Relaxed structures from a DFT study of Ta on Zr's site at the I2 stacking fault on (0001) in Zr (P63/mmc)

They can include metastable forms and reference structures, such as a clean host or a free molecule. Learned potentials proposed many of the starting structures, and made any amorphous part.

A guest at one site (TaZr119), relaxed in r2SCAN:
120
Lattice="9.7341 -5.62 0 0 11.24 0 -1.6224 -0.9367 25.819" pbc="T T T"
Zr 6.497 -3.753 2.56
Zr 1.63 -0.943 2.564
Zr 4.865 -0.927 2.563
Zr 8.101 -0.943 2.563
Zr -0.002 1.884 2.564
Zr 3.233 1.867 2.561
Zr 6.497 1.867 2.562
Zr 1.629 4.677 2.563
Zr 4.865 4.693 2.562
Zr 8.1 4.676 2.564
Zr -0.002 7.503 2.56
Zr 3.234 7.487 2.563
Zr 4.864 -2.812 5.121
Zr 8.113 -2.813 5.146
Zr -0.003 -0.002 5.129
Zr 3.239 -0.005 5.146
Zr 6.486 -0.001 5.147
Zr 1.615 2.807 5.146
Zr 4.864 2.808 5.121
Zr 8.107 2.812 5.146
Zr -0.003 5.619 5.121
Zr 3.242 5.618 5.147
Zr 6.489 5.615 5.146
Zr 1.62 8.432 5.146
Zr 6.455 -3.735 7.714
Zr 4.847 -0.953 7.725
Zr 8.122 -0.946 7.725
Zr 3.265 1.885 7.714
Zr 6.478 1.887 7.725
Zr 1.598 4.674 7.725
Zr 4.873 4.667 7.725
Zr -0.007 7.458 7.714
Zr 3.242 7.507 7.725
Zr 1.558 -0.908 7.763
Zr -0.007 1.803 7.763
Zr 8.162 4.712 7.762
Zr 8.13 -2.858 10.297
Zr 4.862 -2.815 10.317
Ta -0.009 -0.005 10.317
Zr 3.185 -0.005 10.296
Zr 6.482 -0.004 10.296
Zr 1.588 2.761 10.296
Zr 4.857 2.804 10.317
Zr 8.13 2.85 10.296
Zr -0.007 5.618 10.317
Zr 3.238 5.615 10.296
Zr 6.533 5.615 10.296
Zr 1.59 8.47 10.297
Zr 8.144 -4.694 12.848
Zr 1.605 0.926 12.85
Zr 0.007 9.4 12.848
Zr 3.262 -1.876 12.901
Zr 6.51 -1.87 12.884
Zr 4.866 0.93 12.884
Zr 8.114 0.953 12.884
Zr 3.239 3.749 12.884
Zr 6.486 3.745 12.9
Zr 0.007 3.763 12.901
Zr 1.635 6.573 12.884
Zr 4.882 6.551 12.884
Zr 6.505 -3.747 15.462
Zr 1.628 -0.932 15.471
Zr 4.877 -0.936 15.478
Zr 8.121 -0.928 15.479
Zr 0.007 1.876 15.471
Zr 3.243 1.873 15.463
Zr 6.492 1.877 15.478
Zr 1.628 4.692 15.478
Zr 4.872 4.684 15.478
Zr 8.119 4.688 15.472
Zr 0.008 7.507 15.462
Zr 3.257 7.497 15.479
Zr 8.115 -4.68 18.059
Zr 3.248 -1.87 18.069
Zr 6.492 -1.874 18.063
Zr 1.624 0.938 18.06
Zr 4.87 0.938 18.062
Zr 8.116 0.942 18.062
Zr 0.005 3.748 18.069
Zr 3.247 3.749 18.062
Zr 6.491 3.748 18.069
Zr 1.623 6.559 18.063
Zr 4.873 6.558 18.062
Zr 0.004 9.368 18.059
Zr 6.492 -3.746 20.637
Zr 1.624 -0.935 20.639
Zr 4.87 -0.935 20.641
Zr 8.114 -0.935 20.638
Zr 0.002 1.874 20.639
Zr 3.246 1.874 20.634
Zr 6.491 1.874 20.641
Zr 1.625 4.685 20.641
Zr 4.868 4.685 20.641
Zr 8.114 4.685 20.636
Zr 0.002 7.495 20.637
Zr 3.247 7.494 20.638
Zr 8.111 -4.688 23.22
Zr 3.244 -1.877 23.222
Zr 6.493 -1.872 23.22
Zr 1.626 0.939 23.22
Zr 4.864 0.938 23.221
Zr 8.112 0.933 23.22
Zr -0.003 3.748 23.222
Zr 3.245 3.743 23.221
Zr 6.493 3.749 23.222
Zr 1.625 6.559 23.22
Zr 4.864 6.559 23.22
Zr -0.004 9.369 23.22
Zr 6.49 -3.747 25.798
Zr -1.622 -0.936 25.809
Zr 1.622 -0.936 25.798
Zr 4.868 -0.937 25.798
Zr 8.112 -0.936 25.805
Zr 0 1.873 25.798
Zr 3.244 1.873 25.804
Zr 6.49 1.874 25.798
Zr 1.622 4.684 25.798
Zr 4.868 4.683 25.798
Zr 0 7.494 25.798
Zr 3.245 7.493 25.805

A guest at one site (TaZr119), relaxed in r2SCAN:
120
Lattice="9.7341 -5.62 0 0 11.24 0 -1.6224 -0.9367 25.819" pbc="T T T"
Zr 3.243 1.872 2.545
Zr 6.488 -3.747 2.579
Zr 1.622 -0.938 2.57
Zr 4.864 -0.938 2.57
Zr 8.113 -0.939 2.552
Zr -0.001 1.874 2.57
Zr 6.487 1.874 2.57
Zr 1.62 4.681 2.57
Zr 4.867 4.681 2.57
Zr 8.108 4.681 2.551
Zr -0.001 7.492 2.579
Zr 3.244 7.495 2.552
Zr 4.852 -2.803 5.143
Zr 8.123 -2.805 5.142
Zr -0.028 -0.016 5.127
Zr 6.512 -0.016 5.127
Zr 8.095 2.815 5.142
Zr -0.001 5.603 5.143
Zr 3.242 5.648 5.127
Zr 6.486 5.603 5.142
Zr 1.633 8.437 5.142
Zr 3.242 0.057 5.162
Zr 1.67 2.779 5.162
Zr 4.814 2.779 5.161
Zr 6.483 -3.751 7.713
Zr 1.638 -0.885 7.711
Zr 4.837 -0.885 7.711
Zr 8.102 -0.939 7.725
Zr 0.053 1.861 7.711
Ta 3.238 1.87 7.721
Zr 6.422 1.861 7.711
Zr 1.652 4.631 7.711
Zr 4.823 4.631 7.711
Zr 8.108 4.681 7.725
Zr -0.007 7.489 7.713
Zr 3.238 7.486 7.725
Zr 4.867 -2.794 10.293
Zr 8.119 -2.829 10.293
Zr -0.028 -0.016 10.309
Zr 3.236 0.029 10.266
Zr 6.502 -0.016 10.309
Zr 1.644 2.788 10.266
Zr 4.83 2.789 10.265
Zr 8.089 2.791 10.292
Zr 0.014 5.611 10.293
Zr 3.237 5.639 10.309
Zr 6.462 5.61 10.292
Zr 1.61 8.446 10.293
Zr 8.114 -4.682 12.891
Zr 3.251 -1.862 12.876
Zr 6.5 -1.873 12.894
Zr 1.628 0.94 12.883
Zr 4.876 0.94 12.882
Zr 8.123 0.938 12.892
Zr 0.013 3.747 12.876
Zr 6.49 3.747 12.878
Zr 3.251 3.753 12.882
Zr 1.628 6.566 12.894
Zr 4.874 6.566 12.892
Zr 0.002 9.367 12.891
Zr 6.496 -3.745 15.484
Zr 1.628 -0.934 15.474
Zr 4.872 -0.931 15.474
Zr 8.125 -0.934 15.477
Zr 0.005 1.877 15.474
Zr 3.253 1.878 15.472
Zr 6.495 1.875 15.475
Zr 1.63 4.685 15.474
Zr 4.872 4.688 15.475
Zr 8.115 4.685 15.476
Zr 0.005 7.498 15.484
Zr 3.253 7.503 15.477
Zr 8.116 -4.682 18.069
Zr 3.247 -1.871 18.065
Zr 6.492 -1.871 18.065
Zr 1.626 0.939 18.064
Zr 4.869 0.939 18.067
Zr 8.114 0.937 18.069
Zr 0.003 3.748 18.065
Zr 3.248 3.747 18.067
Zr 6.492 3.748 18.063
Zr 1.626 6.558 18.065
Zr 4.869 6.558 18.069
Zr 0.003 9.37 18.069
Zr 6.491 -3.742 20.643
Zr 1.624 -0.931 20.641
Zr 4.872 -0.937 20.641
Zr 8.111 -0.938 20.643
Zr 0.006 1.872 20.641
Zr 3.243 1.873 20.642
Zr 6.491 1.878 20.642
Zr 1.625 4.688 20.641
Zr 4.872 4.683 20.642
Zr 8.11 4.683 20.642
Zr 0.005 7.493 20.643
Zr 3.243 7.493 20.643
Zr 8.112 -4.683 23.221
Zr 3.245 -1.873 23.22
Zr 6.489 -1.874 23.229
Zr 1.622 0.936 23.23
Zr 4.868 0.936 23.221
Zr 8.112 0.937 23.222
Zr 0 3.747 23.22
Zr 3.245 3.747 23.221
Zr 6.489 3.746 23.228
Zr 1.622 6.557 23.229
Zr 4.867 6.556 23.222
Zr 0 9.366 23.221
Zr 6.489 -3.756 25.804
Zr 3.254 -3.742 25.803
Zr -1.614 -0.932 25.8
Zr 1.623 -0.949 25.803
Zr 4.86 -0.932 25.801
Zr -0.01 1.88 25.803
Zr 3.256 1.88 25.802
Zr 6.491 1.864 25.804
Zr -1.614 4.689 25.803
Zr 1.623 4.674 25.801
Zr 4.86 4.689 25.804
Zr -0.008 7.498 25.804

A guest at one site (TaZr119), relaxed in r2SCAN:
120
Lattice="9.7341 -5.62 0 0 11.24 0 -1.6224 -0.9367 25.819" pbc="T T T"
Zr 3.245 0.051 0.011
Zr 1.666 2.785 0.011
Zr 4.825 2.786 0.009
Zr 6.487 -3.748 2.559
Zr 1.636 -0.888 2.557
Zr 4.849 -0.889 2.557
Zr 8.113 -0.94 2.557
Zr 0.049 1.861 2.557
Ta 3.244 1.873 2.551
Zr 6.435 1.861 2.557
Zr 1.655 4.644 2.557
Zr 4.829 4.643 2.557
Zr 8.107 4.68 2.557
Zr -0.002 7.492 2.559
Zr 3.243 7.496 2.557
Zr 4.858 -2.798 5.12
Zr 8.124 -2.813 5.119
Zr -0.025 -0.014 5.132
Zr 3.241 0.05 5.094
Zr 6.507 -0.013 5.132
Zr 1.664 2.782 5.094
Zr 4.82 2.783 5.095
Zr 8.093 2.807 5.119
Zr 0.006 5.606 5.12
Zr 3.242 5.642 5.132
Zr 6.477 5.605 5.119
Zr 1.625 8.442 5.119
Zr 6.483 -3.751 7.699
Zr 1.619 -0.94 7.707
Zr 4.856 -0.939 7.707
Zr 8.105 -0.941 7.716
Zr -0.004 1.872 7.707
Zr 3.238 1.869 7.721
Zr 6.48 1.872 7.707
Zr 1.614 4.675 7.707
Zr 4.862 4.676 7.707
Zr 8.104 4.679 7.716
Zr -0.007 7.49 7.699
Zr 3.237 7.49 7.716
Zr 4.862 -2.814 10.298
Zr 8.104 -2.816 10.298
Zr -0.004 -0.002 10.301
Zr 3.238 -0.008 10.301
Zr 6.48 -0.003 10.301
Zr 1.612 2.808 10.301
Zr 4.864 2.808 10.301
Zr 8.106 2.804 10.299
Zr -0.006 5.618 10.298
Zr 3.238 5.613 10.301
Zr 6.481 5.618 10.299
Zr 1.613 8.426 10.298
Zr 8.118 -4.679 12.89
Zr 3.251 -1.869 12.891
Zr 6.496 -1.87 12.89
Zr 1.628 0.94 12.891
Zr 4.874 0.94 12.892
Zr 8.119 0.94 12.891
Zr 0.007 3.75 12.891
Zr 3.251 3.751 12.892
Zr 6.496 3.75 12.891
Zr 1.628 6.561 12.89
Zr 4.874 6.561 12.891
Zr 0.007 9.37 12.89
Zr 6.496 -3.741 15.481
Zr 1.629 -0.932 15.481
Zr 4.875 -0.934 15.481
Zr 8.117 -0.933 15.481
Zr 0.008 1.877 15.481
Zr 3.25 1.876 15.481
Zr 6.497 1.879 15.482
Zr 1.629 4.689 15.481
Zr 4.876 4.687 15.482
Zr 8.118 4.687 15.481
Zr 0.008 7.497 15.481
Zr 3.25 7.496 15.481
Zr 8.114 -4.682 18.07
Zr 3.248 -1.872 18.07
Zr 6.493 -1.872 18.074
Zr 1.625 0.938 18.076
Zr 4.87 0.938 18.07
Zr 8.115 0.938 18.071
Zr 0.003 3.749 18.07
Zr 3.248 3.749 18.07
Zr 6.492 3.748 18.075
Zr 1.625 6.559 18.074
Zr 4.87 6.559 18.071
Zr 0.002 9.368 18.07
Zr 6.491 -3.751 20.648
Zr 1.624 -0.944 20.645
Zr 4.864 -0.933 20.645
Zr 8.118 -0.932 20.648
Zr -0.006 1.879 20.645
Zr 3.254 1.879 20.645
Zr 6.492 1.869 20.648
Zr 1.624 4.679 20.645
Zr 4.864 4.688 20.648
Zr 8.119 4.688 20.645
Zr -0.004 7.497 20.648
Zr 3.252 7.497 20.648
Zr 8.113 -4.682 23.232
Zr 3.242 -1.872 23.232
Zr 6.491 -1.875 23.219
Zr 1.622 0.936 23.214
Zr 4.865 0.938 23.232
Zr 8.112 0.937 23.24
Zr -0.001 3.744 23.232
Zr 3.245 3.744 23.232
Zr 6.487 3.746 23.219
Zr 1.622 6.559 23.219
Zr 4.867 6.557 23.24
Zr 0.002 9.367 23.232
Zr 3.24 -3.734 25.809
Zr 6.504 -3.747 25.809
Zr 4.888 -0.947 25.795
Zr 6.477 1.873 25.809
Zr -1.614 4.673 25.809
Zr 1.623 4.707 25.795
Zr 4.86 4.672 25.809
Zr 8.093 4.672 25.795
Zr 0.007 7.506 25.809

A guest at one site (TaZr119), relaxed in r2SCAN:
120
Lattice="9.7341 -5.62 0 0 11.24 0 -1.6224 -0.9367 25.819" pbc="T T T"
Zr 8.116 -0.95 2.546
Zr 1.577 -0.913 2.524
Zr 4.851 -0.937 2.545
Zr -0.002 1.822 2.524
Zr 6.495 1.884 2.545
Zr 1.614 4.67 2.545
Zr 4.879 4.683 2.545
Zr 8.153 4.707 2.526
Zr 3.235 7.504 2.546
Zr 6.467 -3.737 2.559
Zr 3.263 1.884 2.559
Zr -0.002 7.469 2.559
Zr 4.863 -2.811 5.132
Zr 8.112 -2.813 5.118
Zr -0.002 -0.001 5.135
Zr 3.24 -0.004 5.117
Zr 6.487 -0.002 5.11
Zr 1.617 2.807 5.117
Zr 4.866 2.809 5.132
Zr 8.108 2.811 5.118
Zr -0.003 5.617 5.132
Zr 3.242 5.618 5.11
Zr 6.489 5.616 5.118
Zr 1.62 8.432 5.118
Zr 6.49 -3.754 7.714
Zr 1.625 -0.946 7.713
Zr 4.861 -0.933 7.711
Zr 8.098 -0.944 7.711
Zr -0.007 1.881 7.713
Zr 3.231 1.865 7.714
Zr 6.489 1.865 7.711
Zr 1.623 4.676 7.711
Zr 4.86 4.687 7.711
Zr 8.095 4.674 7.713
Zr -0.006 7.497 7.714
Zr 3.231 7.485 7.711
Zr 4.86 -2.813 10.298
Zr 8.105 -2.814 10.304
Zr -0.007 -0.004 10.295
Zr 3.238 -0.004 10.304
Zr 6.482 -0.004 10.302
Zr 1.616 2.806 10.304
Zr 4.861 2.807 10.298
Zr 8.105 2.806 10.304
Zr -0.007 5.615 10.298
Zr 3.238 5.616 10.302
Zr 6.483 5.616 10.304
Zr 1.616 8.426 10.304
Zr 8.12 -4.682 12.894
Zr 3.253 -1.87 12.895
Zr 6.496 -1.87 12.895
Zr 1.628 0.94 12.893
Zr 4.873 0.942 12.894
Zr 8.12 0.939 12.893
Zr 3.252 3.749 12.894
Zr 0.006 3.752 12.895
Zr 6.496 3.75 12.894
Zr 1.629 6.561 12.895
Zr 4.873 6.563 12.893
Zr 0.005 9.373 12.894
Zr 6.496 -3.743 15.482
Zr 1.629 -0.932 15.483
Zr 4.874 -0.933 15.484
Zr 8.118 -0.933 15.487
Zr 0.007 1.877 15.483
Zr 3.252 1.877 15.486
Zr 6.496 1.876 15.482
Zr 1.629 4.687 15.484
Zr 4.873 4.688 15.482
Zr 8.118 4.687 15.488
Zr 0.006 7.497 15.482
Zr 3.251 7.497 15.487
Zr 8.114 -4.672 18.073
Zr 3.248 -1.865 18.075
Zr 6.486 -1.874 18.075
Zr 1.619 0.935 18.072
Zr 4.875 0.934 18.075
Zr 8.114 0.945 18.072
Zr 0.009 3.746 18.075
Zr 6.483 3.743 18.073
Zr 3.246 3.755 18.075
Zr 1.62 6.554 18.075
Zr 4.875 6.555 18.072
Zr 0.011 9.363 18.073
Zr 8.114 -0.938 20.64
Zr 3.249 1.876 20.639
Zr 8.113 4.684 20.635
Zr 3.244 7.495 20.64
Zr 6.494 -3.747 20.653
Zr 1.622 -0.937 20.653
Zr 4.869 -0.936 20.661
Zr -0.001 1.874 20.653
Zr 6.491 1.876 20.653
Zr 1.624 4.684 20.661
Zr 4.87 4.683 20.653
Zr 0.002 7.497 20.653
Zr 3.231 -1.873 23.232
Zr 6.496 -1.886 23.232
Zr 1.643 0.949 23.218
Zr 4.874 0.949 23.232
Zr 8.111 0.913 23.218
Zr -0.007 3.734 23.232
Zr 3.259 3.747 23.232
Zr 1.615 6.568 23.232
Zr 4.846 6.568 23.218
Zr 8.112 -4.735 23.252
Zr 6.533 3.772 23.252
Zr -0.044 9.392 23.252
Zr 6.506 -3.796 25.797
Zr 3.242 -3.745 25.797
Zr 1.571 -0.925 25.797
Zr 4.868 -0.936 25.797
Zr -0.016 1.823 25.797
Zr 3.248 1.875 25.797
Zr 6.526 1.914 25.797
Zr -1.622 4.68 25.797
Zr 1.623 4.684 25.797
Zr 4.921 4.694 25.797
Ta 8.112 4.683 25.798
Zr -0.034 7.532 25.797
